Relaxed crystal structures

CaSb2H2F14 (P21/c), relaxed in r2SCAN:
{"group": "P2_1/c", "cell": {"a": 9.206, "b": 10.904, "c": 12.252, "beta": 119.14}, "sites": [["Ca", "4e", 0.1127, 0.2492, 0.2903], ["Sb", "2a", 0, 0, 0], ["Sb", "2c", 0, 0, 0.5], ["Sb", "4e", 0.406, 0.7167, 0.4113], ["H", "4e", 0.3263, -0.0032, 0.3648], ["H", "4e", 0.4058, 0.245, 0.734], ["F", "4e", 0.0028, 0.1411, 0.0941], ["F", "4e", 0.0147, 0.0907, 0.6393], ["F", "4e", 0.0457, 0.145, 0.4337], ["F", "4e", 0.0474, 0.0983, 0.8921], ["F", "4e", 0.1776, 0.7491, 0.2947], ["F", "4e", 0.227, 0.521, 0.6065], ["F", "4e", 0.2264, 0.5336, 0.0891], ["F", "4e", 0.2487, 0.0638, 0.3386], ["F", "4e", 0.3055, 0.2111, 0.7271], ["F", "4e", 0.3602, 0.201, 0.9782], ["F", "4e", 0.3585, 0.5496, 0.4005], ["F", "4e", 0.3686, 0.7405, 0.5459], ["F", "4e", 0.4437, 0.6101, 0.9078], ["F", "4e", 0.4515, 0.7008, 0.2766]]}

ZnSb2F8 (C2/m), relaxed in r2SCAN:
{"group": "C2/m", "cell": {"a": 9.31, "b": 6.947, "c": 5.197, "beta": 107.47}, "sites": [["Zn", "2a", 0, 0, 0], ["Sb", "4i", 0.3364, 0, 0.6964], ["F", "4i", 0.1308, 0, 0.7377], ["F", "4i", 0.3937, 0, 0.0967], ["F", "8j", 0.1398, 0.1994, 0.2255]]}

KTlSbF5 (Cmcm), relaxed in r2SCAN:
{"group": "Cmcm", "cell": {"a": 6.338, "b": 14.244, "c": 6.432}, "sites": [["K", "4c", 0, 0.2481, 0.25], ["Tl", "4c", 0, 0.567, 0.25], ["Sb", "4c", 0, 0.8975, 0.25], ["F", "4c", 0, 0.7591, 0.25], ["F", "16h", 0.2285, 0.1324, 0.5263]]}

Sb2F7 (P21/m), relaxed in r2SCAN:
{"group": "P2_1/m", "cell": {"a": 4.777, "b": 10.863, "c": 10.82, "beta": 95.62}, "sites": [["Sb", "2e", 0.0705, 0.25, 0.4777], ["Sb", "2e", 0.6279, 0.25, 0.0794], ["Sb", "4f", 0.3041, 0.5614, 0.2288], ["F", "2e", 0.3324, 0.25, 0.6212], ["F", "2e", 0.3491, 0.25, 0.9395], ["F", "2e", 0.804, 0.25, 0.3366], ["F", "2e", 0.834, 0.25, 0.7844], ["F", "4f", 0.0838, 0.0144, 0.7852], ["F", "4f", 0.1391, 0.6266, 0.4472], ["F", "4f", 0.2578, 0.5835, 0.0457], ["F", "4f", 0.2793, 0.1255, 0.406], ["F", "4f", 0.3666, 0.1279, 0.1528]]}
